Relaxed structures: Pnma NiSi(111) on Pnma TiB(001)

2 cells of NiSi(111) on 4 of TiB(001), with [1-10] along [010]; the film is strained by +1.5% and −3.5% in the plane and +0.8% along its normal. The learned potential PET-MAD placed the film on the substrate, for up to three pairs of terminations. DFT then relaxed up to 6 Å on each side of the interface, with the rest of the substrate held and the rest of the film rigid, and the same atoms of each slab alone.

The interface (48 B, 40 Ni, 40 Si and 48 Ti atoms), relaxed in r2SCAN+rVV10:
176
Lattice="-6.0944 0 0 -3.0472 -12.2013 0 0 0 38.4" pbc="T T F"
Ti -6.857 -11.051 6.722
Ti -3.81 -11.051 6.722
Ti -6.857 -4.95 6.722
Ti -3.81 -4.95 6.722
B -8.382 -9.492 6.854
B -5.335 -9.492 6.854
B -5.335 -3.392 6.854
B -2.287 -3.392 6.854
Ti -6.857 -8.087 7.711
Ti -3.809 -8.087 7.711
Ti -3.809 -1.987 7.711
Ti -0.762 -1.987 7.711
B -5.334 -6.287 7.968
B -2.287 -6.287 7.968
B -5.334 -0.186 7.968
B -2.287 -0.186 7.968
B -6.857 -12.051 8.821
B -3.81 -12.051 8.821
B -6.857 -5.951 8.821
B -3.81 -5.951 8.821
Ti -8.381 -10.255 8.986
Ti -5.334 -10.255 8.986
Ti -5.334 -4.155 8.986
Ti -2.287 -4.155 8.986
Ti -5.333 -7.211 10.092
Ti -2.286 -7.211 10.092
Ti -5.333 -1.11 10.092
Ti -2.286 -1.11 10.092
B -6.857 -8.981 10.222
B -3.81 -8.981 10.222
B -3.81 -2.881 10.222
B -0.763 -2.881 10.222
B -8.381 -9.336 11.129
B -5.334 -9.336 11.129
B -5.334 -3.236 11.129
B -2.287 -3.236 11.129
Ti -6.857 -11.133 11.232
Ti -3.81 -11.133 11.232
Ti -6.857 -5.032 11.232
Ti -3.81 -5.032 11.232
Ti -6.856 -8.068 12.377
Ti -3.809 -8.068 12.377
Ti -3.809 -1.967 12.377
Ti -0.762 -1.967 12.377
B -5.333 -6.285 12.478
B -2.285 -6.285 12.478
B -5.333 -0.184 12.478
B -2.285 -0.184 12.478
B -6.856 -12.018 13.389
B -3.809 -12.018 13.389
B -6.856 -5.917 13.389
B -3.809 -5.917 13.389
Ti -8.38 -10.234 13.49
Ti -5.333 -10.234 13.49
Ti -5.333 -4.133 13.49
Ti -2.285 -4.133 13.49
Ti -5.333 -7.182 14.646
Ti -2.279 -7.182 14.648
B -6.857 -8.977 14.747
B -3.808 -8.986 14.726
B -0.764 -2.862 14.745
Ti -5.342 -1.067 14.669
Ti -2.285 -1.067 14.671
B -3.809 -2.856 14.75
B -8.377 -9.33 15.647
B -5.338 -9.328 15.635
Ti -6.843 -5.004 15.728
Ti -3.801 -4.995 15.748
B -5.335 -3.231 15.659
B -2.283 -3.232 15.66
Ti -6.868 -11.09 15.803
Ti -3.825 -11.087 15.812
Ti -3.797 -8.032 16.828
Ti -6.838 -8.114 16.942
Ti -3.832 -2.01 16.944
Ti -0.766 -1.971 16.924
B -5.315 -6.281 16.979
B -2.262 -6.295 16.988
B -2.308 -0.178 17.042
B -5.367 -0.171 17.062
B -6.836 -5.948 17.8
B -6.896 -12.076 17.871
B -3.767 -5.912 17.862
B -3.843 -12.038 17.974
Ti -5.326 -4.175 18.078
Ti -2.237 -4.186 18.086
Ti -8.398 -10.271 18.284
Ti -5.383 -10.297 18.312
B -3.848 -8.753 18.742
B -0.768 -2.799 19.024
B -6.803 -8.79 19.14
Ti -2.373 -1.12 19.142
Ti -2.251 -7.217 19.175
Ti -5.312 -7.041 19.163
Ti -5.333 -1.123 19.182
B -3.797 -2.99 19.456
Ni -3.639 -5.133 19.941
Ni -4.094 -11.559 20.216
Ni -3.635 -9.089 20.564
Ni -2.041 -3.166 20.582
Si -5.786 -3.482 20.694
Si -7.546 -9.667 20.823
Ni -6.113 -7.98 21.241
Si -7.499 -6.032 21.266
Si -3.838 -7.05 21.42
Ni -4.157 -1.932 21.353
Ni -6.581 -11.683 21.5
Si -1.938 -1.113 21.648
Si -5.657 -0.255 21.613
Ni -5.326 -5.464 21.714
Si -5.108 -10.084 21.838
Si -3.511 -4.071 22.002
Ni -2.815 -10.415 22.56
Ni -2.111 -7.961 22.628
Ni -1.21 -4.295 22.669
Ni -6.379 -1.948 22.944
Si -5.905 -8.258 23.503
Si -4.19 -2.252 23.636
Si -7.159 -11.175 23.841
Ni -4.157 -6.791 23.794
Ni -2.61 -0.668 23.84
Si -3.458 -12.116 24.013
Si -1.915 -6.105 23.956
Si -5.63 -5.095 23.977
Ni -4.981 -10.41 24.142
Ni -3.38 -4.38 24.235
Si -3.32 -8.897 24.317
Si -1.764 -2.807 24.395
Ni -7.184 -9.239 25.079
Ni -5.633 -3.135 25.121
Ni -4.804 -0.698 25.349
Ni -6.314 -6.827 25.363
Si -4.071 -7.129 26.072
Si -2.548 -1.028 26.072
Ni -3.955 -11.708 26.306
Ni -2.432 -5.607 26.306
Si -5.446 -9.995 26.429
Si -3.922 -3.894 26.429
Si -7.829 -10.969 26.529
Si -6.306 -4.868 26.529
Ni -3.227 -9.255 26.653
Ni -1.703 -3.155 26.653
Si -7.679 -7.733 26.885
Si -6.155 -1.632 26.885
Ni -5.443 -8.039 27.598
Ni -3.919 -1.938 27.598
Ni -6.117 -11.728 27.818
Ni -4.593 -5.627 27.818
Si -3.894 -12.029 28.595
Si -2.37 -5.928 28.595
Ni -8.354 -10.493 28.754
Ni -6.83 -4.392 28.754
Si -6.138 -9.78 29.015
Si -3.758 -8.83 28.962
Si -4.614 -3.679 29.015
Si -2.235 -2.73 28.962
Ni -7.626 -8.06 29.157
Ni -6.102 -1.959 29.157
Si -6.008 -6.489 29.322
Si -4.485 -0.389 29.322
Ni -3.769 -6.856 30.048
Ni -2.245 -0.755 30.048
Ni -4.449 -10.547 30.396
Ni -2.925 -4.446 30.396
Si -8.395 -10.869 31.122
Si -6.872 -4.768 31.122
Ni -6.616 -9.413 31.255
Ni -5.093 -3.312 31.255
Si -4.436 -8.551 31.544
Si -2.126 -7.867 31.506
Ni -6.105 -6.975 31.493
Si -2.913 -2.45 31.544
Si -0.603 -1.766 31.506
Ni -4.582 -0.874 31.493
Si -6.049 -11.526 31.73
Si -4.526 -5.425 31.73

The strained slab of Pnma NiSi(111) alone (40 Ni and 40 Si atoms), relaxed in r2SCAN+rVV10:
80
Lattice="-6.0944 0 0 -3.0472 -12.2013 0 0 0 25.6" pbc="T T F"
Ni -4.403 -11.403 7.115
Ni -2.879 -5.302 7.115
Ni -3.416 -9.096 7.479
Ni -1.892 -2.996 7.478
Si -7.348 -9.502 7.802
Si -5.825 -3.401 7.802
Si -7.281 -6.234 8.131
Si -5.757 -0.133 8.131
Ni -5.769 -7.896 8.245
Si -3.641 -7.055 8.177
Ni -4.245 -1.795 8.245
Si -2.117 -0.954 8.177
Ni -6.692 -11.554 8.527
Ni -5.168 -5.453 8.526
Si -5.031 -10.014 8.686
Si -3.507 -3.913 8.686
Ni -2.738 -10.404 9.437
Ni -1.214 -4.304 9.437
Ni -8.052 -7.971 9.564
Ni -6.528 -1.871 9.564
Si -5.836 -8.298 10.417
Si -4.313 -2.197 10.417
Ni -4.151 -6.797 10.572
Ni -2.628 -0.696 10.572
Si -7.162 -11.186 10.742
Si -5.639 -5.085 10.742
Si -3.462 -12.146 10.763
Si -1.938 -6.046 10.763
Ni -4.954 -10.442 10.951
Ni -3.43 -4.341 10.951
Si -3.316 -8.892 11.135
Si -1.793 -2.792 11.135
Ni -7.202 -9.223 11.909
Ni -5.678 -3.122 11.909
Ni -6.348 -6.805 12.16
Ni -4.825 -0.705 12.16
Si -4.104 -7.123 12.858
Si -2.581 -1.022 12.858
Ni -3.988 -11.702 13.091
Ni -2.465 -5.601 13.091
Si -5.479 -9.989 13.215
Si -3.955 -3.888 13.215
Si -7.862 -10.963 13.315
Si -6.339 -4.862 13.315
Ni -3.26 -9.25 13.438
Ni -1.736 -3.149 13.438
Si -7.712 -7.727 13.671
Si -6.188 -1.626 13.671
Ni -5.476 -8.033 14.384
Ni -3.952 -1.933 14.384
Ni -6.15 -11.722 14.604
Ni -4.626 -5.621 14.604
Si -3.927 -12.023 15.381
Si -2.403 -5.923 15.381
Ni -8.386 -10.487 15.54
Ni -6.863 -4.386 15.54
Si -3.791 -8.825 15.748
Si -2.268 -2.724 15.748
Si -6.171 -9.774 15.8
Si -4.647 -3.674 15.8
Ni -7.659 -8.054 15.943
Ni -6.135 -1.953 15.943
Si -6.041 -6.484 16.108
Si -4.517 -0.383 16.108
Ni -3.802 -6.85 16.833
Ni -2.278 -0.749 16.833
Ni -4.482 -10.541 17.182
Ni -2.958 -4.44 17.182
Si -8.428 -10.863 17.907
Si -6.905 -4.763 17.907
Ni -6.649 -9.407 18.04
Ni -5.125 -3.306 18.04
Si -4.469 -8.545 18.329
Si -2.159 -7.861 18.292
Ni -6.138 -6.969 18.278
Si -2.946 -2.444 18.329
Si -0.636 -1.76 18.292
Ni -4.615 -0.868 18.278
Si -6.082 -11.52 18.516
Si -4.559 -5.42 18.516

The interface (48 B, 40 Ni, 40 Si and 48 Ti atoms), relaxed in r2SCAN+rVV10:
176
Lattice="-6.0944 0 0 -3.0472 -12.2013 0 0 0 38.4" pbc="T T F"
Ti -6.857 -11.051 6.758
Ti -3.81 -11.051 6.758
Ti -6.857 -4.95 6.758
Ti -3.81 -4.95 6.758
B -8.382 -9.492 6.89
B -5.335 -9.492 6.89
B -5.335 -3.392 6.89
B -2.287 -3.392 6.89
Ti -6.857 -8.087 7.747
Ti -3.809 -8.087 7.747
Ti -3.809 -1.987 7.747
Ti -0.762 -1.987 7.747
B -5.334 -6.287 8.003
B -2.287 -6.287 8.003
B -5.334 -0.186 8.003
B -2.287 -0.186 8.003
B -6.857 -12.051 8.857
B -3.81 -12.051 8.857
B -6.857 -5.951 8.857
B -3.81 -5.951 8.857
Ti -8.381 -10.255 9.022
Ti -5.334 -10.255 9.022
Ti -5.334 -4.155 9.022
Ti -2.287 -4.155 9.022
Ti -5.333 -7.211 10.128
Ti -2.286 -7.211 10.128
Ti -5.333 -1.11 10.128
Ti -2.286 -1.11 10.128
B -6.857 -8.981 10.258
B -3.81 -8.981 10.258
B -3.81 -2.881 10.258
B -0.763 -2.881 10.258
B -8.381 -9.336 11.165
B -5.334 -9.336 11.165
B -5.334 -3.236 11.165
B -2.287 -3.236 11.165
Ti -6.857 -11.133 11.267
Ti -3.81 -11.133 11.267
Ti -6.857 -5.032 11.267
Ti -3.81 -5.032 11.267
Ti -6.856 -8.068 12.412
Ti -3.809 -8.068 12.412
Ti -3.809 -1.967 12.412
Ti -0.762 -1.967 12.412
B -5.333 -6.285 12.514
B -2.285 -6.285 12.514
B -5.333 -0.184 12.514
B -2.285 -0.184 12.514
B -6.856 -12.018 13.424
B -3.809 -12.018 13.424
B -6.856 -5.917 13.424
B -3.809 -5.917 13.424
Ti -8.38 -10.234 13.526
Ti -5.333 -10.234 13.526
Ti -5.333 -4.133 13.526
Ti -2.285 -4.133 13.526
Ti -5.342 -7.171 14.697
Ti -2.285 -7.171 14.696
Ti -5.327 -1.1 14.682
Ti -2.28 -1.099 14.685
B -6.855 -8.949 14.771
B -3.811 -8.95 14.768
B -3.804 -2.883 14.809
B -0.759 -2.888 14.805
Ti -6.838 -11.098 15.73
Ti -3.793 -11.094 15.74
B -8.377 -9.325 15.675
B -5.332 -9.329 15.684
B -5.328 -3.249 15.707
B -2.283 -3.247 15.711
Ti -3.819 -5.013 15.848
Ti -6.868 -5.007 15.865
Ti -6.878 -8.082 16.966
Ti -3.815 -8.117 16.969
Ti -3.789 -2.023 17.008
Ti -0.735 -2.002 16.976
B -5.308 -0.192 16.956
B -2.253 -0.192 16.965
B -5.368 -6.287 17.104
B -2.317 -6.297 17.104
B -6.823 -12.054 17.781
B -3.769 -12.002 17.835
B -3.845 -5.995 17.918
Ti -8.319 -10.252 17.982
B -6.916 -5.959 18.013
Ti -5.323 -10.292 18.058
Ti -5.301 -4.18 18.317
Ti -2.328 -4.118 18.26
B -3.829 -9.094 19.141
B -6.814 -9.018 19.148
Ti -2.21 -0.973 19.121
Ti -5.292 -0.936 19.099
Ti -5.379 -7.332 19.173
B -0.699 -2.66 19.195
Ti -2.369 -7.334 19.256
B -3.789 -2.658 19.296
Ni -3.517 -11.135 19.878
Ni -7.186 -5.26 20.058
Si -7.173 -11.185 20.259
Ni -5.396 -9.824 20.78
Si -1.787 -3.064 20.842
Si -5.197 -5.433 20.884
Ni -3.803 -3.831 20.999
Si -5.496 -2.403 20.972
Si -3.092 -9.184 21.05
Si -6.915 -8.249 21.144
Ni -3.4 -1.383 21.185
Si -4.738 -12.095 21.445
Si -2.813 -5.894 21.417
Ni -4.485 -7.452 21.521
Ni -5.504 -0.249 21.982
Ni -6.792 -6.34 22.323
Ni -7.559 -10.067 22.429
Ni -6.19 -3.927 22.412
Si -5.368 -10.322 23.121
Si -3.886 -4.261 23.197
Ni -2.283 -2.701 23.344
Ni -3.679 -8.863 23.412
Si -3.797 -0.972 23.443
Si -6.16 -1.943 23.535
Si -7.581 -8.105 23.629
Si -5.177 -7.165 23.667
Ni -3.005 -6.406 23.695
Ni -1.543 -0.253 23.705
Si -2.883 -10.996 23.904
Si -1.436 -4.819 23.967
Ni -6.766 -11.254 24.677
Ni -5.271 -5.152 24.692
Ni -4.437 -2.715 24.9
Ni -5.896 -8.875 24.968
Si -3.682 -9.152 25.648
Si -2.159 -3.051 25.648
Ni -2.043 -7.63 25.882
Ni -0.519 -1.529 25.882
Si -5.057 -12.018 26.005
Si -3.533 -5.917 26.005
Si -5.917 -6.891 26.105
Si -4.393 -0.79 26.105
Ni -2.838 -11.278 26.229
Ni -1.314 -5.178 26.229
Si -7.29 -9.756 26.461
Si -5.766 -3.655 26.461
Ni -5.062 -10.053 27.149
Ni -3.539 -3.953 27.149
Ni -4.204 -7.645 27.409
Ni -2.681 -1.545 27.409
Si -8.076 -7.976 28.16
Si -6.552 -1.875 28.16
Ni -6.443 -6.425 28.365
Ni -4.919 -0.325 28.365
Si -5.767 -11.771 28.537
Si -3.373 -10.843 28.52
Si -4.243 -5.671 28.537
Si -1.85 -4.742 28.52
Ni -7.254 -10.081 28.748
Ni -5.731 -3.98 28.748
Si -5.606 -8.534 28.904
Si -4.083 -2.434 28.904
Ni -3.401 -8.893 29.64
Ni -1.878 -2.793 29.64
Ni -2.605 -6.48 29.852
Ni -1.081 -0.38 29.852
Si -6.479 -6.798 30.701
Si -4.956 -0.698 30.701
Ni -6.26 -11.481 30.787
Ni -4.736 -5.381 30.787
Si -4.134 -10.613 31.054
Ni -5.789 -9.031 31.057
Si -2.61 -4.513 31.054
Ni -4.265 -2.93 31.057
Si -7.91 -10.07 31.193
Si -6.387 -3.969 31.193
Si -4.141 -7.478 31.395
Si -2.617 -1.377 31.395
Ni -8.073 -7.961 31.691
Ni -6.55 -1.86 31.691

The strained slab of Pnma NiSi(111) alone (40 Ni and 40 Si atoms), relaxed in r2SCAN+rVV10:
80
Lattice="-6.0944 0 0 -3.0472 -12.2013 0 0 0 25.6" pbc="T T F"
Ni -2.932 -10.95 7.098
Ni -1.408 -4.849 7.098
Si -6.865 -11.444 7.386
Si -5.342 -5.343 7.386
Si -3.133 -8.863 7.69
Si -6.881 -8.287 7.742
Si -1.61 -2.762 7.69
Si -5.358 -2.187 7.742
Ni -5.248 -9.877 7.79
Ni -3.725 -3.777 7.79
Ni -4.761 -7.421 8.05
Ni -3.237 -1.32 8.05
Si -4.54 -12.096 8.11
Si -3.016 -5.995 8.11
Ni -6.893 -6.325 8.954
Ni -5.369 -0.225 8.954
Ni -7.59 -10.012 9.171
Ni -6.067 -3.911 9.171
Si -5.384 -10.348 9.939
Si -3.861 -4.247 9.939
Ni -3.735 -8.809 10.112
Ni -2.211 -2.708 10.112
Si -7.615 -8.061 10.314
Si -5.221 -7.103 10.281
Si -6.091 -1.961 10.314
Si -3.698 -1.002 10.281
Ni -3.01 -6.362 10.473
Ni -1.486 -0.262 10.473
Si -2.9 -10.918 10.672
Si -1.376 -4.818 10.672
Ni -6.77 -11.247 11.449
Ni -5.246 -5.147 11.449
Ni -5.923 -8.834 11.687
Ni -4.399 -2.734 11.687
Si -3.679 -9.149 12.392
Si -2.155 -3.049 12.392
Ni -2.039 -7.627 12.626
Ni -0.515 -1.527 12.626
Si -5.053 -12.015 12.749
Si -3.529 -5.915 12.749
Si -5.913 -6.889 12.849
Si -4.389 -0.788 12.849
Ni -2.834 -11.276 12.973
Ni -1.31 -5.175 12.973
Si -7.286 -9.753 13.205
Si -5.763 -3.653 13.205
Ni -5.059 -10.051 13.893
Ni -3.535 -3.95 13.893
Ni -4.2 -7.643 14.153
Ni -2.677 -1.542 14.153
Si -8.072 -7.973 14.904
Si -6.548 -1.872 14.904
Ni -6.439 -6.423 15.108
Ni -4.915 -0.322 15.108
Si -5.763 -11.769 15.28
Si -3.369 -10.841 15.264
Si -4.239 -5.668 15.28
Si -1.846 -4.74 15.264
Ni -7.25 -10.078 15.492
Ni -5.727 -3.977 15.492
Si -5.602 -8.532 15.648
Si -4.079 -2.431 15.648
Ni -3.397 -8.891 16.384
Ni -1.874 -2.79 16.384
Ni -2.601 -6.478 16.595
Ni -1.077 -0.377 16.595
Si -6.475 -6.796 17.445
Si -4.952 -0.695 17.445
Ni -6.256 -11.479 17.53
Ni -4.732 -5.378 17.53
Si -4.13 -10.611 17.798
Ni -5.785 -9.029 17.801
Si -2.606 -4.51 17.798
Ni -4.261 -2.928 17.801
Si -7.906 -10.067 17.937
Si -6.383 -3.966 17.937
Si -4.137 -7.476 18.139
Si -2.613 -1.375 18.139
Ni -8.069 -7.958 18.435
Ni -6.546 -1.857 18.435

The interface (48 B, 40 Ni, 40 Si and 48 Ti atoms), relaxed in r2SCAN+rVV10:
176
Lattice="-6.0944 0 0 -3.0472 -12.2013 0 0 0 38.4" pbc="T T F"
Ti -6.859 -7.931 6.705
Ti -3.812 -7.931 6.705
Ti -3.812 -1.83 6.705
Ti -0.764 -1.83 6.705
B -5.334 -6.366 6.983
B -2.286 -6.366 6.983
B -5.334 -0.266 6.983
B -2.286 -0.266 6.983
B -6.857 -11.999 7.658
B -3.81 -11.999 7.658
B -6.857 -5.898 7.658
B -3.81 -5.898 7.658
Ti -8.38 -10.251 7.816
Ti -5.333 -10.251 7.816
Ti -5.333 -4.15 7.816
Ti -2.286 -4.15 7.816
Ti -5.335 -7.207 9.033
Ti -2.288 -7.207 9.033
Ti -5.335 -1.107 9.033
Ti -2.288 -1.107 9.033
B -6.858 -8.979 9.077
B -3.81 -8.979 9.077
B -3.81 -2.878 9.077
B -0.763 -2.878 9.077
B -8.381 -9.345 9.986
B -5.334 -9.345 9.986
B -5.334 -3.244 9.986
B -2.287 -3.244 9.986
Ti -6.857 -11.123 10.097
Ti -3.809 -11.123 10.097
Ti -6.857 -5.022 10.097
Ti -3.809 -5.022 10.097
Ti -6.856 -8.068 11.262
Ti -3.808 -8.068 11.262
Ti -3.809 -1.967 11.262
Ti -0.761 -1.967 11.262
B -5.332 -6.283 11.369
B -2.285 -6.283 11.369
B -5.332 -0.182 11.369
B -2.285 -0.182 11.369
B -6.856 -12.018 12.269
B -3.809 -12.018 12.269
B -6.856 -5.917 12.269
B -3.809 -5.917 12.269
Ti -8.38 -10.234 12.37
Ti -5.333 -10.234 12.37
Ti -5.333 -4.133 12.37
Ti -2.285 -4.133 12.37
Ti -5.333 -7.184 13.534
Ti -2.285 -7.184 13.534
Ti -5.333 -1.083 13.534
Ti -2.285 -1.083 13.534
B -6.856 -8.967 13.635
B -3.809 -8.967 13.635
B -3.809 -2.867 13.635
B -0.762 -2.867 13.635
B -8.379 -9.334 14.541
B -5.33 -9.334 14.543
B -5.335 -3.236 14.539
B -2.288 -3.237 14.538
Ti -6.862 -5.019 14.636
Ti -3.816 -5.013 14.636
Ti -6.854 -11.106 14.654
Ti -3.8 -11.107 14.652
Ti -6.86 -8.072 15.819
Ti -3.806 -8.072 15.812
Ti -3.818 -1.962 15.808
Ti -0.754 -1.963 15.805
B -5.342 -6.285 15.9
B -2.296 -6.286 15.903
B -5.322 -0.177 15.937
B -2.276 -0.17 15.891
B -6.848 -12.022 16.826
B -3.785 -12.021 16.822
B -6.869 -5.935 16.81
B -3.826 -5.919 16.806
Ti -8.353 -10.241 16.949
Ti -5.324 -10.246 16.93
Ti -5.37 -4.151 16.904
Ti -2.303 -4.131 16.895
Ti -5.308 -7.166 18.046
Ti -2.253 -1.081 17.989
Ti -2.334 -7.149 18.076
B -3.852 -2.874 18.09
B -0.788 -2.915 18.097
Ti -5.313 -1.107 18.128
B -3.781 -8.974 18.196
B -6.824 -8.944 18.196
B -2.314 -3.129 18.948
B -8.328 -9.3 19.019
B -5.289 -9.323 18.999
B -5.429 -3.231 18.998
Ti -3.817 -11.08 19.169
Ti -7.004 -5.07 19.176
Ti -3.84 -4.899 19.181
Ti -6.825 -11.054 19.307
Ni -6.942 -7.825 20.053
Ni -2.626 -1.311 20.286
Ni -3.598 -8.534 20.475
Si -0.402 -1.016 20.55
Si -5.049 -6.698 20.589
Ni -4.739 -2.468 20.907
Si -2.467 -6.439 20.989
Si -2.46 -3.47 20.978
Si -5.173 -10.154 21.109
Si -6.159 -4.069 21.244
Si -7.582 -9.46 21.312
Ni -2.858 -11.118 21.464
Si -4.148 -0.308 21.533
Ni -4.052 -4.925 21.659
Ni -4.961 -12.133 22.243
Ni -6.495 -6.089 22.245
Ni -5.697 -8.415 22.409
Ni -1.067 -2.344 22.425
Si -3.47 -8.174 22.979
Si -4.934 -2.08 23.203
Ni -7.972 -9.699 23.505
Ni -3.257 -3.571 23.513
Si -5.71 -10.37 23.628
Ni -2.642 -6.067 23.562
Si -1.101 -4.332 23.623
Si -3.343 -11.412 23.672
Si -4.825 -5.282 23.703
Ni -7.173 -12.119 23.793
Si -7.101 -7.557 23.99
Si -2.462 -1.447 23.983
Ni -4.793 -7.274 24.701
Ni -6.335 -1.179 24.747
Ni -3.984 -9.661 24.989
Ni -5.488 -3.558 25.022
Si -7.816 -9.352 25.71
Si -3.246 -3.252 25.71
Ni -6.177 -10.874 25.944
Ni -1.606 -4.774 25.944
Si -3.096 -6.486 26.067
Si -4.62 -0.386 26.067
Si -3.956 -11.613 26.167
Si -5.48 -5.513 26.167
Ni -6.972 -7.226 26.291
Ni -2.401 -1.125 26.291
Si -5.33 -8.748 26.523
Si -0.759 -2.648 26.523
Ni -3.102 -8.451 27.211
Ni -4.626 -2.35 27.211
Ni -8.338 -10.859 27.471
Ni -3.767 -4.758 27.471
Si -6.115 -10.529 28.222
Si -1.545 -4.428 28.222
Ni -4.483 -12.079 28.427
Ni -6.006 -5.978 28.427
Si -7.507 -7.661 28.582
Si -3.806 -6.733 28.599
Si -2.936 -1.56 28.582
Si -5.33 -0.632 28.599
Ni -5.294 -8.424 28.81
Ni -0.723 -2.323 28.81
Si -3.646 -9.97 28.966
Si -5.17 -3.869 28.966
Ni -7.536 -9.611 29.703
Ni -2.965 -3.51 29.703
Ni -6.739 -12.024 29.913
Ni -2.168 -5.923 29.913
Si -4.519 -11.706 30.763
Ni -4.299 -7.023 30.849
Si -6.043 -5.605 30.763
Ni -5.823 -0.922 30.849
Ni -3.828 -9.473 31.119
Si -2.173 -7.891 31.116
Ni -5.352 -3.372 31.119
Si -3.697 -1.79 31.116
Si -5.95 -8.435 31.255
Si -1.379 -2.334 31.255
Si -8.275 -11.026 31.457
Si -3.704 -4.926 31.457
Ni -6.113 -10.544 31.753
Ni -1.542 -4.443 31.753
